Relaxed crystal structures

CdMn3S4 (P3m1), relaxed in r2SCAN+rVV10:
{"group": "P3m1", "cell": {"a": 3.968, "c": 12.976}, "sites": [["Cd", "1a", 0, 0, 0], ["S", "1a", 0, 0, 0.1949], ["Mn", "1b", "1/3", "2/3", 0.2535], ["S", "1b", "1/3", "2/3", 0.4382], ["Mn", "1a", 0, 0, 0.4962], ["S", "1a", 0, 0, 0.6809], ["Mn", "1b", "1/3", "2/3", 0.7382], ["S", "1b", "1/3", "2/3", 0.923]]}

CdMn3S4 (P3m1), relaxed in r2SCANh:
{"group": "P3m1", "cell": {"a": 4.014, "c": 13.05}, "sites": [["Cd", "1a", 0, 0, 0], ["S", "1a", 0, 0, 0.1948], ["Mn", "1b", "1/3", "2/3", 0.2531], ["S", "1b", "1/3", "2/3", 0.4389], ["Mn", "1a", 0, 0, 0.497], ["S", "1a", 0, 0, 0.6828], ["Mn", "1b", "1/3", "2/3", 0.7404], ["S", "1b", "1/3", "2/3", 0.9264]]}

CdCo3S4 (P3m1), relaxed in r2SCAN+rVV10:
{"group": "P3m1", "cell": {"a": 3.777, "c": 12.65}, "sites": [["Cd", "1a", 0, 0, 0], ["S", "1a", 0, 0, 0.1981], ["Co", "1b", "1/3", "2/3", 0.2555], ["S", "1b", "1/3", "2/3", 0.4354], ["Co", "1a", 0, 0, 0.4928], ["S", "1a", 0, 0, 0.6724], ["Co", "1b", "1/3", "2/3", 0.7288], ["S", "1b", "1/3", "2/3", 0.9076]]}

CdFe2S4 (P-3m1), relaxed in r2SCAN+rVV10:
{"group": "P-3m1", "cell": {"a": 3.759, "c": 11.943}, "sites": [["Cd", "1a", 0, 0, 0], ["S", "2d", "1/3", "2/3", 0.1252], ["Fe", "2d", "1/3", "2/3", 0.3076], ["S", "2d", "1/3", "2/3", 0.6294]]}

CdFe2S4 (I-42m), relaxed in r2SCAN+rVV10:
{"group": "I-42m", "cell": {"a": 10.766, "c": 10.477}, "sites": [["Cd", "8g", 0.253, 0, 0.5], ["Fe", "8f", 0.245, 0, 0], ["Fe", "8i", 0.2564, 0.2564, 0.2514], ["S", "8i", 0.134, 0.134, 0.1275], ["S", "8i", 0.384, 0.384, 0.1497], ["S", "16j", 0.3903, 0.1395, 0.3651]]}

Mg5Cd2Fe2S10 (P-3m1), relaxed in r2SCAN+rVV10:
{"group": "P-3m1", "cell": {"a": 3.717, "c": 30.192}, "sites": [["Mg", "1a", 0, 0, 0], ["S", "2d", "1/3", "2/3", 0.0493], ["Mg", "2d", "1/3", "2/3", 0.9014], ["S", "2c", 0, 0, 0.1478], ["Mg", "2d", "1/3", "2/3", 0.1972], ["S", "2d", "1/3", "2/3", 0.7542], ["Cd", "2c", 0, 0, 0.3003], ["S", "2d", "1/3", "2/3", 0.3501], ["Fe", "2d", "1/3", "2/3", 0.4222], ["S", "2d", "1/3", "2/3", 0.5516]]}

CaFe2S4 (P-3m1), relaxed in r2SCAN+rVV10:
{"group": "P-3m1", "cell": {"a": 3.818, "c": 12.106}, "sites": [["Ca", "1a", 0, 0, 0], ["S", "2d", "1/3", "2/3", 0.135], ["Fe", "2d", "1/3", "2/3", 0.3145], ["S", "2d", "1/3", "2/3", 0.6261]]}

Cd2Zn5Fe2S10 (Pma2), relaxed in r2SCAN+rVV10:
{"group": "Pma2", "cell": {"a": 7.683, "b": 19.17, "c": 5.359}, "sites": [["Fe", "2a", 0, 0, 0], ["Fe", "2c", 0.25, 0.0926, 0.5138], ["Cd", "4d", -0.0149, 0.1981, 1.0188], ["Zn", "2c", 0.25, 0.3033, 0.5186], ["Zn", "2c", 0.25, 0.7006, 0.4952], ["Zn", "4d", -0.0007, 0.4021, 0.0099], ["Zn", "2c", 0.25, 0.4998, 0.5084], ["S", "2c", 0.25, 0.0023, 0.242], ["S", "4d", 0.006, 0.0896, 0.7392], ["S", "2c", 0.25, 0.196, 0.3054], ["S", "2c", 0.25, 0.8099, 0.3273], ["S", "4d", -0.0019, 0.3052, 0.7524], ["S", "2c", 0.25, 0.4002, 0.2559], ["S", "2c", 0.25, 0.5989, 0.2561], ["S", "2b", 0, 0.5, 0.7552]]}

Cd2Zn5Fe2S10 (P-4), relaxed in r2SCAN+rVV10:
{"group": "P-4", "cell": {"a": 7.703, "c": 26.697}, "sites": [["Fe", "1a", 0, 0, 0], ["Fe", "1c", 0.5, 0.5, 0], ["Fe", "4h", 0.2495, 0.2575, 0.0967], ["Fe", "2g", 0, 0.5, 0.1982], ["Cd", "2g", 0, 0.5, -0.0057], ["Cd", "2g", 0, 0.5, 0.8053], ["Cd", "2e", 0, 0, 0.1952], ["Cd", "2f", 0.5, 0.5, 0.1913], ["Zn", "4h", 0.2474, 0.2519, 0.3021], ["Zn", "4h", 0.2481, 0.7497, 0.3029], ["Zn", "2e", 0, 0, 0.4012], ["Zn", "2f", 0.5, 0.5, 0.4018], ["Zn", "2g", 0, 0.5, 0.4021], ["Zn", "2g", 0, 0.5, 0.6], ["Zn", "4h", 0.2496, 0.2495, 0.4999], ["S", "4h", 0.2206, 0.009, 0.0542], ["S", "4h", 0.7337, 0.5037, 0.0495], ["S", "4h", 0.01, 0.2773, 0.1456], ["S", "4h", 0.4934, 0.7547, 0.1349], ["S", "4h", 0.2504, -0.0004, 0.2555], ["S", "4h", 0.2386, 0.5025, 0.2513], ["S", "4h", 0.0004, 0.2516, 0.3526], ["S", "4h", 0.4991, 0.2534, 0.3512], ["S", "4h", 0.2508, -0.0002, 0.4503], ["S", "4h", 0.2502, 0.5001, 0.451]]}

Cd2Zn5Fe2S10 (P21), relaxed in r2SCAN+rVV10:
{"group": "P2_1", "cell": {"a": 19.197, "b": 6.272, "c": 6.59, "beta": 90.08}, "sites": [["Fe", "2a", -0.0004, -0.0178, 0.3317], ["Fe", "2a", 0.0944, 0.5, 0.167], ["Cd", "2a", 0.1996, 0.0006, 0.347], ["Cd", "2a", 0.1981, 0.5351, 0.6791], ["Zn", "2a", 0.2998, 0.0047, 0.8262], ["Zn", "2a", 0.3059, 0.5118, 0.1589], ["Zn", "2a", 0.4026, 0.0085, 0.3335], ["Zn", "2a", 0.4025, 0.5112, 0.6657], ["Zn", "2a", 0.4994, 0.0084, 0.8329], ["S", "2a", 0.0074, 0.3491, 0.3445], ["S", "2a", 0.09, 0.8541, 0.1657], ["S", "2a", 0.0901, 0.373, 0.853], ["S", "2a", 0.1987, 0.4072, 0.3074], ["S", "2a", 0.1906, 0.926, 0.7126], ["S", "2a", 0.3062, 0.3778, 0.8338], ["S", "2a", 0.3064, 0.8801, 0.1605], ["S", "2a", 0.4015, 0.3809, 0.3349], ["S", "2a", 0.4007, 0.8822, 0.6648], ["S", "2a", 0.4998, 0.3809, 0.835]]}
